Relaxed structures from a DFT study of these cases:
- a Si dangling bond (backed by three O) with added H near the interface of SiO2 on Si(001) (model 4)
- a Si dangling bond (backed by three O) near the interface of SiO2 on Si(001) (model 4)

They can include metastable forms and reference structures, such as a clean host or a free molecule. Learned potentials proposed many of the starting structures, and made any amorphous part.

A periodic cell (H7O109Si165, net moment 1 μB), relaxed in r2SCAN:
281
Lattice="11.5491 0 0 0 11.5491 0 0.6552 -0.0234 34.7783" pbc="T T T"
Si 10.492 0.013 0.234
O 7.744 7.328 0.243
Si 6.168 11.196 0.36
O 9.941 1.507 0.547
Si 6.179 7.701 0.505
Si 1.33 3.951 0.781
Si 1.312 11.542 0.784
O 6.253 1.182 0.916
Si 10.483 4.208 0.919
O 5.539 6.327 1.095
Si 1.478 7.693 1.061
Si 10.629 7.712 1.066
O 9.706 10.767 1.415
O 5.91 3.758 1.698
Si 1.864 1.95 2.018
Si 9.826 2.277 2.018
Si 5.996 9.523 2.013
Si 5.979 2.182 2.175
Si 1.983 5.715 2.23
Si 1.937 9.691 2.175
Si 5.847 5.29 2.296
Si 9.946 5.913 2.359
Si 9.871 9.449 2.373
Si 3.904 1.873 3.336
Si 4.007 9.591 3.35
Si 0.087 1.921 3.541
Si 7.931 1.939 3.457
Si 7.878 5.72 3.491
Si 7.829 9.504 3.516
Si 3.916 5.628 3.583
Si 0.197 9.626 3.745
Si 0.215 5.746 3.768
Si 3.976 7.664 4.795
Si 3.995 11.508 4.758
Si 7.885 11.514 4.794
Si 3.925 3.697 4.886
Si 7.901 3.812 4.886
Si 7.807 7.617 4.898
Si 0.148 0.043 4.974
Si 0.142 3.775 4.995
Si 0.188 7.687 5.052
Si 5.928 11.533 6.146
Si 5.911 3.78 6.186
Si 5.873 7.65 6.216
Si 2.126 11.527 6.244
Si 2.074 3.753 6.321
Si 9.761 3.804 6.315
Si 2.146 7.673 6.309
Si 9.738 7.651 6.277
Si 9.743 11.519 6.264
Si 5.908 9.603 7.545
Si 5.929 1.877 7.574
Si 9.749 1.876 7.648
Si 2.103 5.717 7.628
Si 5.891 5.711 7.562
Si 9.762 5.739 7.638
Si 2.106 9.61 7.635
Si 9.751 9.585 7.613
Si 2.1 1.853 7.672
Si 7.813 5.731 8.943
Si 7.815 9.578 8.943
Si 4.038 1.891 8.992
Si 7.821 1.886 8.984
Si 11.691 1.863 8.988
Si 4.019 5.713 8.986
Si 11.706 5.727 8.966
Si 4.035 9.603 8.988
Si 11.692 9.573 8.962
Si 7.832 3.831 10.326
Si 11.696 3.808 10.334
Si 4.024 7.646 10.33
Si 7.826 7.649 10.309
Si 11.704 7.642 10.327
Si 7.822 11.491 10.308
Si 11.67 11.49 10.335
Si 4.026 3.81 10.369
Si 4.026 11.527 10.352
Si 2.072 3.805 11.695
Si 5.952 3.834 11.736
Si 9.757 3.84 11.688
Si 2.088 7.62 11.68
Si 5.938 7.634 11.715
Si 9.759 7.642 11.667
Si 2.064 11.491 11.659
Si 5.949 11.522 11.718
Si 9.727 11.508 11.679
Si 2.038 1.861 13.013
Si 9.69 1.909 13.021
Si 2.089 9.557 12.999
Si 5.914 9.576 13.034
Si 9.758 9.57 13.009
Si 6.007 1.907 13.076
Si 2.087 5.712 13.09
Si 5.964 5.736 13.14
Si 9.765 5.752 13.09
Si 4.018 1.803 14.284
Si 11.609 1.887 14.33
Si 11.711 9.586 14.328
Si 3.986 9.5 14.387
Si 7.84 9.605 14.367
Si 4.014 5.688 14.475
Si 7.889 5.77 14.547
Si 11.695 5.764 14.452
Si 7.885 1.995 14.562
Si 3.97 3.654 15.685
Si 11.596 3.78 15.726
Si 4.045 11.448 15.662
Si 7.918 11.503 15.736
Si 11.687 11.512 15.663
Si 3.976 7.623 15.829
Si 11.698 7.742 15.778
Si 7.822 7.766 15.816
Si 7.996 3.937 16.083
Si 2.098 0.28 16.894
Si 2.006 3.361 16.863
Si 5.977 0.039 17.015
Si 9.768 8.134 17.086
Si 9.834 11.254 17.084
O 6.775 3.999 17.21
Si 5.905 7.599 17.179
Si 2.034 7.707 17.18
O 2.035 1.824 17.435
Si 5.424 3.11 17.431
Si 9.956 3.961 17.423
O 5.938 1.578 17.521
O 9.827 9.694 17.608
H 5.945 6.253 17.806
O 1.96 4.326 18.159
O 2.147 10.888 18.203
O 6.066 10.637 18.343
O 9.906 0.709 18.371
O 9.742 7.197 18.419
Si 1.853 5.876 18.601
O 4.617 3.305 18.823
Si 2.43 9.414 18.809
Si 5.587 9.173 18.881
Si 9.837 2.218 19.002
Si 10.35 5.79 18.98
O 3.998 9.251 19.178
O 0.386 6.006 19.287
O 3.123 6.1 19.556
O 8.424 2.368 19.781
O 11.03 2.477 20.08
O 1.628 9.443 20.214
O 6.327 8.81 20.279
H 10.159 9.615 20.327
Si 4.567 2.803 20.373
O 9.645 5.531 20.411
O 6.027 2.258 20.742
O 5.423 6.372 20.708
O 0.895 0.442 20.78
O 3.601 1.579 20.823
Si 3.957 5.722 20.878
Si 7.553 2.427 21.143
O 4.117 4.138 21.163
Si 6.32 7.569 21.335
Si 11.695 1.747 21.37
Si 1.37 10.554 21.381
O 7.823 7.059 21.53
Si 9.293 6.433 21.725
Si 10.337 9.256 21.737
O 7.711 3.835 21.927
O 10.356 7.635 21.901
O 3.099 6.356 22.068
O 8.006 1.275 22.187
O 1.009 2.82 22.234
O 2.73 10.942 22.176
Si 3.623 0.765 22.273
O 11.749 9.882 22.284
O 10.591 1.136 22.364
H 4.985 0.373 22.625
O 9.073 9.864 22.555
O 5.671 7.977 22.75
O 9.332 5.484 23.042
Si 9.263 1.386 23.224
Si 8.426 4.173 23.346
O 3.044 1.775 23.413
Si 1.916 2.924 23.602
Si 2.838 5.989 23.613
O 9.298 2.892 23.825
O 2.554 4.404 23.77
O 1.545 6.867 24.042
Si 8.724 10.248 24.087
Si 5.385 7.547 24.287
O 7.142 10.151 24.344
O 9.157 0.249 24.352
O 4.193 6.45 24.393
O 7.319 4.456 24.482
O 1.045 2.635 24.941
O 6.748 6.941 24.932
O 9.545 9.22 25.005
O 5.021 8.874 25.136
Si 0.908 7.072 25.508
Si 7.223 5.571 25.647
Si 6.109 10.004 25.583
O 11.161 6.111 25.715
O 11.958 8.59 25.824
O 5.249 2.417 25.928
O 5.309 11.374 25.868
H 5.473 3.295 26.261
Si 10.46 9.038 26.32
O 8.65 5.665 26.373
Si 0.939 2.294 26.52
O 2.1 6.577 26.481
Si 5.52 1.115 26.831
O 11.27 1.269 26.774
O 6.118 5.124 26.75
Si 10.048 6.243 26.901
O 6.984 9.536 26.871
O 2.294 1.571 27.002
O 10.382 10.396 27.146
O 9.887 7.823 27.231
O 7.025 1.035 27.409
O 0.722 3.611 27.432
Si 10.654 0.25 27.867
O 2.72 10.689 27.928
Si 2.6 6.601 28.011
O 4.537 1.037 28.136
Si 5.729 5.923 28.134
O 4.134 6.14 28.119
Si 2.954 0.726 28.202
O 10.58 5.443 28.198
O 6.583 7.289 28.171
Si 6.457 8.896 28.273
O 4.878 9.223 28.255
O 9.357 0.955 28.489
O 2.452 8.123 28.514
Si 11.92 4.637 28.631
Si 3.364 9.431 28.71
Si 7.828 1.345 28.769
O 1.633 5.63 28.863
O 7.647 2.914 29.113
O 11.641 11.45 29.093
O 6.133 5.028 29.382
O 7.247 9.58 29.494
O 2.301 1.105 29.656
O 7.275 0.543 30.048
O 11.653 3.913 30.04
Si 6.75 3.768 30.147
H 9.698 7.296 30.213
Si 0.947 0.465 30.332
O 3.417 9.752 30.276
H 9.011 7.359 30.496
O 5.474 2.941 30.739
Si 7.3 10.622 30.73
O 11.602 1.552 31.121
Si 11.65 3.131 31.445
O 7.676 4.216 31.394
O 6.843 7.629 31.378
O 1.312 10.823 31.371
Si 2.531 9.784 31.606
O 8.667 10.58 31.622
O 6.019 10.563 31.715
O 1.989 8.318 32.045
O 4.338 7.127 32.239
Si 5.02 2.648 32.265
O 1.425 3.321 32.337
O 4.521 1.128 32.398
O 10.43 3.627 32.374
Si 5.953 7.138 32.551
O 3.573 10.277 32.736
Si 4.931 11.147 32.74
O 3.895 3.695 32.756
O 2.166 5.754 32.829
Si 7.174 4.297 32.941
Si 2.874 7.214 32.86
O 6.299 5.625 33.126
Si 9.208 10.311 33.115
O 6.29 2.958 33.228
Si 2.445 4.198 33.214
O 9.564 8.74 33.179
O 10.096 6.122 33.282
O 10.591 11.088 33.549
Si 9.996 4.525 33.652
O 6.078 8.078 33.929
O 8.433 4.222 33.951
Si 9.758 7.466 34.133
O 8.095 10.791 34.206
H 2.75 0.028 34.322
O 5.471 11.105 34.262
O 2.908 7.687 34.41

A periodic cell (H7O109Si165, charge -1), relaxed in r2SCAN:
281
Lattice="11.5491 0 0 0 11.5491 0 0.6552 -0.0234 34.7783" pbc="T T T"
Si 10.473 0.002 0.245
O 7.739 7.323 0.271
Si 6.117 11.187 0.362
O 9.916 1.498 0.535
Si 6.182 7.704 0.542
Si 1.288 3.946 0.807
Si 1.291 11.531 0.785
O 6.186 1.178 0.9
Si 10.447 4.2 0.924
O 5.519 6.328 1.091
Si 1.469 7.69 1.068
Si 10.622 7.713 1.06
O 9.687 10.77 1.433
O 5.885 3.757 1.679
Si 1.843 1.94 2.018
Si 9.8 2.262 2.015
Si 5.971 9.529 2.028
Si 5.944 2.18 2.171
Si 1.96 5.714 2.238
Si 1.914 9.685 2.181
Si 5.825 5.284 2.299
Si 9.927 5.912 2.355
Si 9.858 9.44 2.378
Si 3.883 1.871 3.338
Si 7.903 1.93 3.443
Si 3.981 9.583 3.362
Si 11.612 1.909 3.536
Si 7.856 5.715 3.484
Si 7.814 9.495 3.52
Si 3.9 5.621 3.584
Si 0.191 5.745 3.77
Si 0.176 9.616 3.753
Si 3.96 7.656 4.801
Si 3.978 11.508 4.76
Si 7.869 11.508 4.791
Si 3.904 3.694 4.889
Si 7.887 3.803 4.878
Si 7.792 7.605 4.899
Si 0.134 0.034 4.975
Si 0.125 3.766 4.988
Si 0.178 7.677 5.06
Si 5.915 11.528 6.147
Si 5.899 3.776 6.182
Si 5.859 7.643 6.219
Si 2.111 11.524 6.247
Si 2.056 3.744 6.319
Si 9.747 3.796 6.308
Si 9.725 7.646 6.277
Si 2.132 7.666 6.316
Si 9.728 11.515 6.263
Si 5.899 9.597 7.547
Si 5.921 1.874 7.573
Si 9.738 1.87 7.647
Si 2.096 5.707 7.63
Si 5.883 5.704 7.563
Si 9.754 5.729 7.635
Si 2.101 9.606 7.64
Si 9.74 9.577 7.613
Si 2.091 1.85 7.675
Si 7.807 5.725 8.943
Si 7.807 9.574 8.945
Si 4.031 1.888 8.995
Si 7.815 1.882 8.985
Si 11.682 1.857 8.989
Si 4.011 5.704 8.989
Si 11.699 5.721 8.965
Si 4.028 9.6 8.994
Si 11.684 9.57 8.964
Si 7.829 3.826 10.328
Si 11.693 3.802 10.335
Si 4.022 7.639 10.334
Si 7.823 7.642 10.31
Si 11.702 7.634 10.327
Si 7.818 11.486 10.31
Si 11.666 11.486 10.338
Si 4.026 3.804 10.376
Si 4.027 11.526 10.359
Si 2.07 3.798 11.699
Si 5.955 3.827 11.741
Si 9.756 3.835 11.689
Si 2.085 7.618 11.685
Si 5.938 7.626 11.718
Si 9.76 7.636 11.667
Si 2.062 11.489 11.661
Si 5.951 11.519 11.723
Si 9.724 11.504 11.681
Si 2.04 1.855 13.02
Si 9.696 1.905 13.024
Si 2.087 9.558 13.006
Si 5.917 9.569 13.035
Si 9.764 9.563 13.008
Si 6.013 1.903 13.083
Si 2.091 5.707 13.093
Si 5.974 5.728 13.144
Si 9.771 5.745 13.091
Si 4.024 1.794 14.284
Si 11.612 1.886 14.336
Si 11.709 9.593 14.337
Si 3.99 9.496 14.384
Si 7.848 9.592 14.358
Si 4.024 5.676 14.472
Si 11.7 5.763 14.455
Si 7.894 1.992 14.567
Si 7.901 5.762 14.553
Si 3.983 3.643 15.687
Si 11.613 3.779 15.731
Si 4.049 11.441 15.667
Si 7.932 11.488 15.721
Si 11.681 11.518 15.684
Si 3.988 7.614 15.816
Si 11.703 7.744 15.779
Si 7.841 7.761 15.816
Si 8.018 3.931 16.094
Si 2.102 0.271 16.895
Si 2.023 3.351 16.869
Si 5.997 0.022 16.995
Si 9.781 8.144 17.095
Si 9.821 11.267 17.103
O 6.792 3.998 17.216
Si 5.917 7.59 17.164
Si 2.05 7.693 17.163
O 2.046 1.814 17.44
Si 5.452 3.086 17.418
Si 9.98 3.963 17.433
O 6.002 1.566 17.486
O 9.828 9.703 17.622
H 5.954 6.244 17.788
O 1.977 4.315 18.165
O 2.146 10.869 18.197
O 6.091 10.628 18.329
O 9.838 0.729 18.389
O 9.764 7.204 18.424
Si 1.88 5.869 18.595
O 4.632 3.231 18.805
Si 2.449 9.393 18.79
Si 5.609 9.164 18.863
Si 9.881 2.238 19.035
Si 10.378 5.798 18.982
O 4.02 9.248 19.151
O 0.415 6.011 19.284
O 3.17 6.096 19.526
O 8.534 2.504 19.894
O 11.147 2.423 20.038
O 1.652 9.39 20.194
O 6.352 8.793 20.256
Si 4.628 2.768 20.369
O 9.671 5.534 20.41
H 10.2 9.733 20.403
O 6.115 2.312 20.738
O 5.481 6.341 20.662
O 1.006 0.4 20.798
O 3.704 1.528 20.846
Si 4.012 5.693 20.838
O 4.156 4.111 21.117
Si 7.611 2.513 21.228
Si 6.351 7.549 21.31
Si 11.773 1.699 21.355
Si 1.458 10.496 21.381
O 7.859 7.067 21.532
Si 9.342 6.465 21.714
O 10.4 7.67 21.838
Si 10.403 9.3 21.793
O 3.167 6.291 22.046
O 7.695 3.887 22.093
O 2.865 10.833 22.114
O 8.052 1.328 22.231
O 1.073 2.769 22.232
Si 3.704 0.68 22.279
O 10.629 1.087 22.302
O 11.852 9.859 22.311
H 5.073 0.335 22.655
O 5.663 7.947 22.707
O 9.179 9.884 22.667
O 9.424 5.539 23.04
Si 9.35 1.405 23.219
O 3.039 1.616 23.431
Si 8.572 4.221 23.432
Si 1.978 2.833 23.606
Si 2.88 5.856 23.573
O 2.761 4.246 23.725
O 9.482 2.928 23.768
O 1.467 6.528 23.916
Si 5.374 7.53 24.247
Si 8.889 10.286 24.22
O 9.22 0.331 24.389
O 4.17 6.453 24.381
O 7.29 10.128 24.427
O 7.657 4.492 24.732
O 1.066 2.632 24.933
O 6.73 6.905 24.876
O 5.069 8.88 25.081
O 9.801 9.377 25.13
Si 0.865 6.934 25.363
O 0.495 8.454 25.486
Si 6.178 9.968 25.578
O 11.109 6.027 25.745
Si 7.353 5.705 25.754
O 5.332 2.388 25.915
O 5.367 11.336 25.872
H 5.582 3.257 26.247
O 2.078 6.425 26.352
Si 10.839 9.342 26.445
Si 0.874 2.279 26.509
O 8.636 6.156 26.583
O 11.229 1.226 26.723
Si 5.551 1.079 26.828
O 6.243 5.201 26.845
H 12 10.185 26.816
O 6.973 9.438 26.895
O 2.26 1.617 27.016
Si 10.166 6.471 26.997
O 9.819 10.529 27.31
O 7.043 0.977 27.444
O 0.609 3.589 27.425
O 10.371 8.016 27.377
Si 10.494 0.304 27.859
Si 2.56 6.568 27.866
O 2.688 10.712 27.908
O 4.116 6.166 28.013
O 4.521 1.037 28.104
Si 2.929 0.743 28.18
Si 5.691 5.959 28.175
O 4.83 9.264 28.222
O 10.578 5.526 28.266
O 2.409 8.11 28.319
Si 6.401 8.943 28.308
O 9.402 1.311 28.548
O 6.516 7.329 28.452
Si 11.895 4.654 28.611
Si 3.291 9.41 28.625
Si 7.831 1.451 28.76
O 1.656 5.604 28.797
O 7.43 2.998 29.038
O 11.549 11.499 29.062
O 5.967 5.101 29.505
O 2.279 1.085 29.648
O 7.15 9.628 29.563
O 11.68 3.938 30.046
O 7.333 0.643 30.072
Si 6.597 3.778 30.158
O 3.329 9.618 30.218
Si 0.893 0.461 30.28
H 6.856 7.131 30.611
Si 7.284 10.73 30.737
O 5.352 2.932 30.776
O 11.601 1.552 31.128
O 1.262 10.796 31.311
Si 11.649 3.132 31.429
O 7.58 4.19 31.385
O 6.839 7.534 31.485
Si 2.469 9.754 31.552
O 8.634 10.593 31.641
O 5.993 10.659 31.711
O 1.938 8.299 32.059
O 4.303 7.099 32.245
Si 4.937 2.633 32.311
O 1.411 3.315 32.353
O 10.418 3.635 32.354
O 4.407 1.13 32.459
Si 5.866 7.027 32.655
O 3.54 10.245 32.666
Si 4.867 11.152 32.744
O 3.872 3.717 32.844
O 2.124 5.75 32.857
Si 2.82 7.208 32.875
Si 7.141 4.211 32.95
Si 9.173 10.306 33.13
O 6.255 2.882 33.233
O 6.234 5.532 33.16
O 9.493 8.721 33.173
Si 2.395 4.194 33.26
O 10.036 6.112 33.278
Si 9.98 4.509 33.644
O 10.566 11.053 33.567
O 8.413 4.174 33.93
O 6.115 8.036 33.911
Si 9.745 7.461 34.142
O 8.052 10.784 34.213
H 2.715 -0.003 34.312
O 5.419 11.057 34.26
O 2.919 7.687 34.416

A periodic cell (H7O109Si165, charge +1), relaxed in r2SCAN:
281
Lattice="11.5491 0 0 0 11.5491 0 0.6552 -0.0234 34.7783" pbc="T T T"
Si 10.498 0.004 0.236
O 7.761 7.345 0.274
Si 6.166 11.214 0.38
O 9.926 1.498 0.504
Si 6.206 7.727 0.561
Si 1.315 0.001 0.781
Si 1.33 3.953 0.796
O 6.239 1.207 0.888
Si 10.49 4.206 0.928
O 5.538 6.345 1.08
Si 1.502 7.696 1.053
Si 10.655 7.725 1.055
O 9.691 10.763 1.399
O 5.907 3.776 1.656
Si 1.873 1.95 2.019
Si 9.821 2.261 1.996
Si 6 9.552 2.037
Si 5.976 2.205 2.17
Si 1.994 5.727 2.228
Si 1.947 9.695 2.161
Si 5.847 5.298 2.294
Si 9.949 5.922 2.345
Si 9.88 9.452 2.373
Si 3.914 1.883 3.334
Si 7.93 1.948 3.44
Si 4.002 9.6 3.362
Si 0.081 1.921 3.525
Si 7.876 5.727 3.478
Si 7.845 9.507 3.526
Si 3.927 5.633 3.583
Si 0.204 9.63 3.736
Si 0.217 5.756 3.758
Si 3.981 7.668 4.798
Si 3.998 11.523 4.76
Si 7.891 11.525 4.789
Si 3.923 3.705 4.887
Si 7.909 3.818 4.877
Si 7.813 7.614 4.898
Si 0.155 0.045 4.964
Si 0.141 3.778 4.98
Si 0.199 7.691 5.048
Si 5.935 11.54 6.144
Si 5.917 3.786 6.178
Si 5.878 7.653 6.216
Si 2.127 11.537 6.242
Si 2.071 3.755 6.314
Si 9.766 3.809 6.306
Si 2.149 7.679 6.31
Si 9.748 7.657 6.271
Si 9.75 11.526 6.258
Si 5.915 9.607 7.543
Si 5.936 1.884 7.57
Si 9.755 1.881 7.643
Si 2.108 5.719 7.625
Si 5.898 5.714 7.56
Si 9.771 5.742 7.633
Si 2.114 9.617 7.635
Si 9.757 9.588 7.609
Si 2.103 1.861 7.671
Si 7.822 5.736 8.94
Si 7.823 9.583 8.941
Si 4.043 1.897 8.989
Si 7.829 1.89 8.981
Si 11.695 1.867 8.988
Si 4.023 5.713 8.984
Si 11.712 5.732 8.965
Si 4.04 9.609 8.988
Si 11.698 9.58 8.961
Si 7.84 3.835 10.324
Si 11.703 3.812 10.334
Si 4.031 7.648 10.329
Si 11.71 7.645 10.328
Si 7.833 7.652 10.309
Si 7.828 11.494 10.306
Si 11.676 11.495 10.337
Si 4.035 3.813 10.37
Si 4.036 11.534 10.353
Si 2.08 3.805 11.696
Si 5.963 3.835 11.735
Si 9.764 3.842 11.689
Si 2.095 7.624 11.681
Si 5.944 7.637 11.714
Si 9.766 7.648 11.669
Si 2.072 11.495 11.659
Si 5.957 11.525 11.718
Si 9.733 11.511 11.679
Si 2.049 1.862 13.018
Si 9.703 1.909 13.023
Si 2.094 9.561 13.002
Si 5.92 9.578 13.035
Si 9.763 9.574 13.014
Si 6.017 1.91 13.076
Si 2.095 5.713 13.09
Si 5.972 5.737 13.138
Si 9.774 5.754 13.089
Si 4.032 1.802 14.284
Si 11.62 1.883 14.334
Si 11.716 9.594 14.331
Si 3.992 9.503 14.385
Si 7.843 9.61 14.369
Si 4.024 5.681 14.473
Si 7.897 5.774 14.543
Si 11.703 5.765 14.453
Si 7.896 1.994 14.559
Si 3.981 3.65 15.691
Si 11.619 3.778 15.728
Si 4.053 11.448 15.666
Si 7.921 11.506 15.744
Si 11.696 11.513 15.68
Si 3.984 7.62 15.817
Si 11.697 7.745 15.775
Si 7.835 7.768 15.815
Si 8.004 3.936 16.068
Si 2.112 0.278 16.901
Si 2.022 3.353 16.872
Si 5.98 0.04 17.02
Si 9.774 8.139 17.089
Si 9.835 11.254 17.086
O 6.797 3.988 17.212
Si 5.912 7.59 17.165
Si 2.041 7.701 17.164
Si 5.442 3.108 17.43
Si 9.962 3.96 17.408
O 2.05 1.82 17.459
O 5.929 1.57 17.56
O 9.831 9.696 17.627
H 5.946 6.252 17.811
O 1.985 4.319 18.175
O 2.175 10.881 18.214
O 9.892 0.707 18.387
O 9.75 7.202 18.43
O 6.068 10.631 18.352
Si 1.855 5.873 18.588
O 4.666 3.336 18.845
Si 2.451 9.398 18.794
Si 5.595 9.16 18.863
Si 9.829 2.223 18.988
Si 10.357 5.784 18.96
O 4.011 9.228 19.202
O 0.391 5.994 19.291
O 3.118 6.115 19.563
O 8.422 2.385 19.797
O 11.014 2.473 20.09
O 1.641 9.423 20.207
O 6.346 8.784 20.269
H 10.153 9.631 20.313
Si 4.578 2.812 20.375
O 9.647 5.529 20.405
O 5.434 6.339 20.732
O 0.921 0.435 20.754
O 3.618 1.573 20.811
O 6.027 2.283 20.818
Si 3.952 5.713 20.864
Si 7.567 2.434 21.157
O 4.084 4.131 21.179
Si 11.71 1.731 21.343
Si 6.329 7.551 21.317
Si 1.389 10.544 21.352
O 7.825 7.043 21.583
Si 9.312 6.434 21.707
Si 10.358 9.259 21.713
O 10.368 7.64 21.892
O 7.741 3.834 21.971
O 3.111 6.363 22.073
Si 3.638 0.754 22.248
O 8.038 1.284 22.206
O 1.018 2.806 22.222
O 2.738 10.937 22.173
O 11.764 9.884 22.27
O 10.637 1.093 22.366
H 4.994 0.356 22.619
O 9.099 9.85 22.568
O 5.667 7.975 22.741
O 9.389 5.495 23.047
Si 9.313 1.373 23.211
Si 8.524 4.162 23.341
O 3.068 1.767 23.404
Si 1.934 2.908 23.571
Si 2.828 5.976 23.594
O 9.39 2.881 23.82
O 2.556 4.395 23.778
O 1.519 6.839 24.038
Si 8.742 10.254 24.078
Si 5.361 7.543 24.254
O 7.152 10.167 24.343
O 9.184 0.245 24.36
O 4.163 6.461 24.416
O 7.477 4.431 24.562
O 1.069 2.625 24.928
O 6.724 6.927 24.929
O 5.03 8.863 25.143
O 9.495 9.211 25.054
Si 0.862 7.062 25.479
Si 6.094 10.021 25.538
Si 7.236 5.579 25.632
O 11.079 6.133 25.699
O 11.933 8.582 25.825
O 5.216 2.412 25.895
O 5.287 11.369 25.872
H 5.467 3.294 26.186
Si 10.453 9.063 26.332
Si 0.952 2.308 26.499
O 2.022 6.551 26.493
O 8.535 5.827 26.579
O 6.086 5.127 26.719
Si 5.509 1.126 26.808
O 11.279 1.292 26.776
Si 10.052 6.281 26.941
O 6.95 9.573 26.885
O 2.299 1.591 27.024
O 10.382 10.421 27.156
O 9.895 7.861 27.301
O 7.024 1.058 27.37
O 0.723 3.639 27.399
Si 10.665 0.279 27.867
H 7.571 7.056 27.879
O 2.76 10.692 27.905
Si 2.533 6.617 28.007
O 4.551 1.042 28.133
Si 5.643 5.835 28.097
O 4.117 6.236 28.103
Si 2.962 0.736 28.208
O 10.599 5.466 28.219
O 6.655 7.288 28.155
Si 6.41 9.022 28.283
O 4.831 9.065 28.279
O 9.356 0.984 28.48
O 2.376 8.136 28.505
Si 11.931 4.616 28.636
Si 7.826 1.372 28.729
Si 3.313 9.421 28.715
O 1.653 5.606 28.889
O 7.612 2.937 29.087
O 11.646 11.464 29.091
O 6.128 5.053 29.37
O 7.211 9.555 29.55
O 2.316 1.083 29.668
O 7.255 0.555 29.997
O 11.653 3.872 30.021
Si 6.72 3.756 30.152
Si 0.95 0.46 30.345
O 3.418 9.747 30.267
O 5.43 2.953 30.712
Si 7.297 10.687 30.757
O 11.603 1.539 31.132
O 7.642 4.236 31.382
O 6.773 7.433 31.36
O 1.311 10.797 31.359
Si 11.662 3.123 31.456
H 7.729 7.438 31.468
Si 2.53 9.765 31.609
O 8.666 10.583 31.61
O 6.012 10.56 31.709
O 2.008 8.283 32
O 4.356 7.11 32.211
O 4.492 1.098 32.339
Si 4.989 2.619 32.25
O 1.454 3.308 32.311
O 10.44 3.654 32.353
Si 5.901 7.022 32.669
O 3.584 10.235 32.728
O 3.905 3.68 32.769
O 2.191 5.727 32.785
Si 4.917 11.139 32.757
Si 2.869 7.189 32.853
Si 7.183 4.21 32.959
O 9.464 8.697 33.126
Si 9.2 10.3 33.132
O 6.304 2.866 33.169
Si 2.443 4.177 33.245
O 6.278 5.529 33.166
O 10.015 6.119 33.262
O 10.599 11.03 33.545
Si 10.012 4.518 33.671
O 8.447 4.15 33.935
O 6.16 8.045 33.901
Si 9.769 7.47 34.155
O 8.069 10.802 34.175
H 2.719 0.056 34.295
O 5.471 11.107 34.257
O 2.939 7.672 34.382
